Relaxed point defects in TaAuK2O4 (P4/mmm)

Each is one defect in a periodic cell, named by the atoms that it adds and removes. Nearby atoms may have rearranged, and its site needn't be the most stable one. Unless it was free, the lattice is the bulk crystal's, which may come from another functional.

One interstitial Au atom (Au19K36O72Ta18, charge +3), loosely relaxed in r2SCAN:
145
Lattice="0 12.0194 -7.8806 12.0194 0 -7.8806 -12.0194 0 -7.8806" pbc="T T T"
O -0.026 11.995 -21.686
Au 0.004 8.017 -19.701
Au -0.048 11.971 -19.699
Au 4.064 11.968 -19.699
K 2.008 6.047 -17.779
K -2.046 6.063 -17.795
K -5.954 9.972 -17.794
K -2.006 10.012 -17.773
K 2.008 10.027 -17.783
K 6.023 10.012 -17.773
O -0.023 4.041 -17.717
O -3.999 8.016 -17.724
O 0.006 8.032 -17.722
O 4.014 8.033 -17.722
O -7.974 11.992 -17.717
O 0.024 2.008 -15.763
O -2.018 4.006 -15.761
O 2.01 3.995 -15.758
Ta -0.136 4.152 -15.761
O -4.002 6.009 -15.761
O 0.01 6.034 -15.761
O 4.009 6.037 -15.761
O -6.009 8.015 -15.761
Ta -4.001 8.017 -15.761
O -1.993 8.018 -15.761
O 2.009 8.021 -15.761
O 6.01 8.02 -15.761
Ta 0.003 8.087 -15.761
Ta 4.014 8.086 -15.761
O -8.01 10 -15.761
O -4 10.025 -15.761
O 0.009 10.036 -15.761
O 4.007 10.038 -15.761
O 8.018 10.025 -15.761
Ta -7.866 11.882 -15.761
O -4.019 4.013 -13.799
O -0.029 4.042 -13.804
O 4.042 4.045 -13.803
O -8.009 8.002 -13.8
O -4.003 8.018 -13.797
O 0.003 8.035 -13.8
O 4.01 8.035 -13.8
O 8.017 8.019 -13.798
O -7.979 11.993 -13.804
K -2.031 2.007 -13.741
K -5.997 6.022 -13.748
K 2.007 6.047 -13.743
K -2.047 6.063 -13.727
K 6.064 6.063 -13.728
K -10.012 9.988 -13.741
K -5.956 9.972 -13.727
K -2.007 10.012 -13.748
K 2.007 10.027 -13.739
K 6.022 10.011 -13.748
K 9.973 9.973 -13.727
K 2.007 2.008 -12.951
Au -4.002 0.002 -11.821
Au -4 4.013 -11.82
Au 8.019 4.013 -11.821
Au -7.955 4.063 -11.823
Au -0.05 4.064 -11.818
Au 4.065 4.065 -11.818
Au -8.006 8.019 -11.82
Au -4.001 8.018 -11.82
Au 0.005 8.018 -11.82
Au 4.014 8.018 -11.821
Au 8.019 8.018 -11.821
Au -0.049 11.968 -11.823
Au 4.064 11.969 -11.823
K -5.971 2.007 -9.899
K -1.991 2.007 -9.903
K 6.007 2.007 -9.901
K 9.99 2.008 -9.9
K -2.006 6.022 -9.894
K 2.008 6.007 -9.901
K 6.024 6.022 -9.893
K -5.955 6.063 -9.913
K -2.045 9.973 -9.913
K 2.009 9.988 -9.9
O -3.983 0.003 -9.841
O 0.005 0.002 -9.845
O 4.014 0.001 -9.844
O 8.004 0.003 -9.841
K 2.008 2.007 -9.806
O -7.975 4.04 -9.837
O -3.983 4.01 -9.841
O 0.005 4.011 -9.845
O 4.015 4.012 -9.844
O 8.004 4.01 -9.841
O -3.999 8.017 -9.843
O 0.007 8.001 -9.841
O 4.014 8 -9.841
O -0.025 11.99 -9.837
O -10.01 0.02 -7.883
O -5.983 0.009 -7.88
Ta -3.932 0.003 -7.88
O -1.982 0.009 -7.88
Ta 0.013 0.013 -7.88
O 2.008 0.01 -7.881
Ta 4.002 0.013 -7.88
O 5.999 0.008 -7.88
Ta 7.949 0.002 -7.88
O 10.002 0.011 -7.88
Au -10.009 2.008 -7.88
O -8.021 2.009 -7.878
O -3.997 2.008 -7.88
O 0.012 2.007 -7.88
O 4.004 2.008 -7.88
O 8.015 2.008 -7.88
O -5.981 4.008 -7.88
Ta -3.932 4.013 -7.88
O -1.981 4.007 -7.88
Ta 0.014 4.002 -7.88
O 2.009 4.003 -7.88
Ta 4.002 4.001 -7.88
O 5.999 4.007 -7.88
Ta 7.949 4.012 -7.88
Ta -7.867 4.152 -7.88
O -3.999 6.009 -7.88
O 0.009 5.998 -7.881
O 4.007 5.998 -7.88
Ta 0.003 7.949 -7.88
Ta 4.013 7.948 -7.88
Ta -4.002 8.017 -7.88
O -1.994 8.016 -7.88
O 2.008 8.017 -7.88
O 0.009 10.001 -7.879
Ta -0.135 11.884 -7.881
K 2.007 2.007 -5.955
O -3.986 0.005 -5.919
O 0.002 0.003 -5.916
O 4.01 0.003 -5.916
O 8.001 0.005 -5.919
K -5.972 2.006 -5.861
K -1.992 2.007 -5.858
K 6.006 2.007 -5.859
O -3.986 4.013 -5.919
O 0.001 4.013 -5.916
O 4.011 4.014 -5.916
K -2.008 6.022 -5.867
K 2.007 6.006 -5.859
O 0.003 8.002 -5.919
Au -4.001 0.003 -3.94
Au -0.049 4.065 -3.943
K 2.007 2.006 -2.81

One Au vacancy (Au17K36O72Ta18, charge -1), relaxed in r2SCAN:
143
Lattice="0 12.0194 -7.8806 12.0194 0 -7.8806 -12.0194 0 -7.8806" pbc="T T T"
Au 0.001 7.979 -19.702
K -1.949 10.066 -17.793
K 1.954 10.066 -17.792
O 0.003 4.021 -17.728
K -2.002 6.009 -17.75
K 2.004 6.009 -17.749
O -4.001 8.015 -17.728
O 0.003 7.998 -17.728
O 4.005 8.015 -17.728
K -6.008 10.017 -17.75
K 6.011 10.017 -17.75
O -7.994 12.018 -17.728
O -4.012 12.018 -17.729
O 4.02 12.018 -17.729
O 8 12.018 -17.728
O 0 2.024 -15.769
Ta -4.001 4.002 -15.759
O -2.005 4.008 -15.76
Ta 0.001 4.002 -15.763
O 2.007 4.007 -15.759
Ta 4.003 4.002 -15.759
O -4.008 6.01 -15.761
O 0.001 6.01 -15.761
O 4.009 6.009 -15.761
Ta -8.017 8.017 -15.759
O -6.009 8.011 -15.762
Ta -4.001 8.017 -15.764
O -2.005 8.011 -15.763
Ta 0.001 8.017 -15.76
O 2.007 8.012 -15.764
Ta 4.003 8.017 -15.764
O 6.01 8.011 -15.761
Ta 8.018 8.017 -15.759
O -8.011 10.013 -15.759
O -4.007 10.013 -15.764
O 0.001 9.995 -15.755
O 4.009 10.013 -15.764
O 8.013 10.013 -15.76
O 2.025 12.018 -15.753
Ta 0.001 0 -15.698
O 0.001 0.002 -13.84
O -4.004 4.004 -13.795
O -0.001 4.021 -13.795
O 4.002 4.004 -13.795
K -6.01 6.01 -13.772
K -2.003 6.01 -13.773
K 2.003 6.01 -13.774
K 6.01 6.009 -13.772
O -8.018 8.018 -13.795
O -4.005 8.017 -13.796
O -0.001 7.999 -13.795
O 4.002 8.017 -13.796
O 8.016 8.017 -13.795
K -6.01 10.017 -13.773
K -1.982 10.037 -13.767
K 1.982 10.037 -13.767
K 6.01 10.016 -13.774
K -1.951 1.952 -13.731
K 1.951 1.952 -13.73
K -10.067 10.066 -13.731
K 10.068 10.067 -13.732
Au -4.036 -0.001 -11.821
Au 4.039 -0.001 -11.821
Au -8.017 4.002 -11.821
Au -4 4 -11.821
Au 0.001 4.04 -11.821
Au 4 4 -11.821
Au 8.019 4.001 -11.821
Au -8.019 8.019 -11.821
Au -4.001 8.018 -11.821
Au 0.001 7.995 -11.821
Au 4.002 8.018 -11.821
Au 8.02 8.019 -11.821
Au 0.001 12.018 -11.821
K -1.948 1.949 -9.913
K -10.036 1.982 -9.875
K -6.008 2.002 -9.869
K 1.953 1.952 -9.911
K 6.011 2.002 -9.869
K 10.039 1.982 -9.875
K -6.008 6.009 -9.87
K -2.001 6.009 -9.869
K 2.004 6.01 -9.869
K 6.011 6.009 -9.87
K -1.98 10.037 -9.876
K 1.984 10.037 -9.876
O 0.002 0 -9.802
O -8.014 4.002 -9.846
O -4 4.001 -9.848
O 0.003 4.015 -9.848
O 4.005 4.001 -9.848
O 8.018 4.002 -9.846
O -4.001 8.015 -9.846
O 0.003 7.996 -9.848
O 4.005 8.015 -9.846
O -9.995 0 -7.89
Ta -8.017 0 -7.882
O -6.009 0 -7.881
Ta -4.001 0 -7.88
O -2.023 -0.001 -7.872
Ta 0.001 -0.001 -7.944
Ta 4.003 0 -7.879
O 6.011 0 -7.881
Ta 8.018 0 -7.882
O 9.996 0 -7.888
O -8.011 2.006 -7.879
O -4.007 2.005 -7.883
O 0.001 2.023 -7.871
O 4.008 2.006 -7.883
O 8.013 2.006 -7.879
O -6.009 4.008 -7.881
Ta -4.001 4.001 -7.884
O -2.005 4.007 -7.883
Ta 0.001 4.001 -7.879
O 2.007 4.007 -7.883
Ta 4.002 4.002 -7.884
O 6.01 4.008 -7.881
O -4.007 6.009 -7.881
O 0.001 6.01 -7.881
O 4.009 6.01 -7.881
O -2.005 8.012 -7.879
Ta 0.001 8.017 -7.883
O 2.007 8.012 -7.879
O 0 9.995 -7.89
O -8.005 0.001 -5.914
O -4.023 0.001 -5.914
O -0.001 0 -5.909
O 4.022 0.001 -5.914
O 8.002 0.001 -5.914
K -6.01 2.002 -5.893
K -1.982 1.982 -5.886
K 1.982 1.982 -5.886
K 6.01 2.002 -5.893
O -4.004 4.004 -5.916
O -0.001 4.024 -5.914
O 4.002 4.004 -5.916
K -2.003 6.009 -5.893
K 2.003 6.009 -5.893
O -0.001 8.004 -5.914
Au -4.023 -0.001 -3.941
Au 4.026 -0.001 -3.941
Au 0.001 4.025 -3.941
O 0.002 -0.001 -1.972
